Relaxed surfaces of K2Nb3O6 (P63/mcm)

Miller indices refer to the conventional cell with roughly a = 5.2 Å, c = 13.3 Å. A slab's termination, or an adsorbate's site, needn't be the most stable one. Unless it was free, the lattice is the bulk crystal's, which may come from another functional.

A (0001) slab (4 K, 6 Nb and 12 O atoms), relaxed in r2SCAN:
22
Lattice="5.1494 0 0 -2.5747 4.4595 0 0 0 28.6594" pbc="T T F"
K 0 2.973 7.956
O -0.851 1.502 9.817
O 1.7 2.971 9.817
O -0.848 4.446 9.817
Nb 3.459 0.032 11.042
Nb 0.873 1.448 11.042
Nb 3.392 2.979 11.042
O -0.854 1.505 12.283
O 1.698 2.968 12.283
O -0.844 4.446 12.283
K 2.575 1.486 14.331
K 0 2.973 14.328
O 3.419 0.013 16.376
O 0.877 1.492 16.376
O 3.428 2.954 16.376
Nb -0.817 1.48 17.617
Nb 1.701 3.011 17.617
Nb -0.884 4.427 17.617
O 3.423 0.014 18.842
O 0.875 1.488 18.842
O 3.426 2.958 18.842
K 2.575 1.486 20.703

A (0001) slab with CO added as an adsorbate (1 C, 12 K, 18 Nb and 37 O atoms), relaxed in r2SCAN with the first 36 atoms held:
68
Lattice="0 8.9189 0 -7.724 4.4595 0 0 0 28.6594" pbc="T T F"
K -5.149 2.973 6.706
K 0 2.973 6.706
K -2.575 7.432 6.706
O -0.851 1.502 8.567
O -3.45 2.971 8.567
O -5.998 4.446 8.567
O -0.848 4.446 8.567
O -3.426 5.961 8.567
O -6.024 7.431 8.567
O -0.875 7.431 8.567
O -3.423 8.905 8.567
O -6.001 10.421 8.567
Nb -1.757 2.979 9.792
Nb -4.266 4.492 9.792
Nb -6.851 5.908 9.792
Nb -1.701 5.908 9.792
Nb -4.332 7.439 9.792
Nb -6.84 8.951 9.792
Nb -1.691 8.951 9.792
Nb -4.276 10.367 9.792
Nb -6.907 11.898 9.792
O -0.854 1.505 11.033
O -3.451 2.968 11.033
O -5.994 4.446 11.033
O -0.844 4.446 11.033
O -3.428 5.965 11.033
O -6.026 7.427 11.033
O -0.877 7.427 11.033
O -3.419 8.906 11.033
O -6.003 10.424 11.033
K -2.575 1.486 13.081
K -5.149 2.973 13.078
K 0 2.973 13.078
K -5.149 5.946 13.081
K 0 5.946 13.081
K -2.575 7.432 13.078
O -1.719 2.955 15.118
O -4.301 4.474 15.114
O -6.848 5.953 15.118
O -1.698 5.952 15.121
O -4.295 7.414 15.122
O -6.879 8.931 15.119
O -1.731 8.932 15.12
O -4.273 10.408 15.114
O -6.873 11.875 15.113
Nb -0.818 1.48 16.361
Nb -3.447 3.011 16.354
Nb -6.033 4.428 16.352
Nb -0.884 4.428 16.361
Nb -3.391 5.94 16.361
Nb -6.022 7.471 16.361
Nb -0.874 7.473 16.359
Nb -3.459 8.886 16.362
Nb -5.966 10.4 16.353
O -1.725 2.958 17.581
O -4.301 4.469 17.576
O -6.847 5.945 17.582
O -1.694 5.948 17.587
O -4.301 7.413 17.588
O -6.875 8.936 17.583
O -1.727 8.936 17.586
O -4.278 10.41 17.576
O -6.869 11.88 17.574
K -7.674 10.441 19.45
K -2.617 1.517 19.463
K -5.155 5.887 19.45
C -4.882 2.838 21.107
O -5.887 3.407 21.189

A (0001) slab with CO added as an adsorbate (1 C, 12 K, 18 Nb and 37 O atoms), relaxed in r2SCAN with the first 36 atoms held:
68
Lattice="0 8.9189 0 -7.724 4.4595 0 0 0 28.6594" pbc="T T F"
K -5.149 2.973 6.706
K 0 2.973 6.706
K -2.575 7.432 6.706
O -0.851 1.502 8.567
O -3.45 2.971 8.567
O -5.998 4.446 8.567
O -0.848 4.446 8.567
O -3.426 5.961 8.567
O -6.024 7.431 8.567
O -0.875 7.431 8.567
O -3.423 8.905 8.567
O -6.001 10.421 8.567
Nb -1.757 2.979 9.792
Nb -4.266 4.492 9.792
Nb -6.851 5.908 9.792
Nb -1.701 5.908 9.792
Nb -4.332 7.439 9.792
Nb -6.84 8.951 9.792
Nb -1.691 8.951 9.792
Nb -4.276 10.367 9.792
Nb -6.907 11.898 9.792
O -0.854 1.505 11.033
O -3.451 2.968 11.033
O -5.994 4.446 11.033
O -0.844 4.446 11.033
O -3.428 5.965 11.033
O -6.026 7.427 11.033
O -0.877 7.427 11.033
O -3.419 8.906 11.033
O -6.003 10.424 11.033
K -2.575 1.486 13.081
K -5.149 2.973 13.078
K 0 2.973 13.078
K -5.149 5.946 13.081
K 0 5.946 13.081
K -2.575 7.432 13.078
O -1.721 2.955 15.118
O -4.303 4.471 15.117
O -6.849 5.951 15.117
O -1.699 5.951 15.118
O -4.295 7.416 15.117
O -6.879 8.932 15.117
O -1.729 8.932 15.118
O -4.274 10.41 15.117
O -6.871 11.874 15.117
Nb -0.819 1.48 16.359
Nb -3.447 3.01 16.359
Nb -6.033 4.429 16.357
Nb -0.884 4.427 16.357
Nb -3.394 5.94 16.357
Nb -6.021 7.469 16.357
Nb -0.873 7.471 16.357
Nb -3.458 8.889 16.359
Nb -5.967 10.399 16.357
O -1.723 2.96 17.583
O -4.3 4.473 17.584
O -6.849 5.947 17.585
O -1.701 5.947 17.584
O -4.298 7.418 17.584
O -6.875 8.932 17.584
O -1.725 8.931 17.583
O -4.277 10.407 17.582
O -6.872 11.878 17.584
K -5.147 5.946 19.428
K -7.722 10.405 19.427
K -2.581 10.406 19.462
C -2.748 10.437 22.567
O -2.797 10.45 23.711
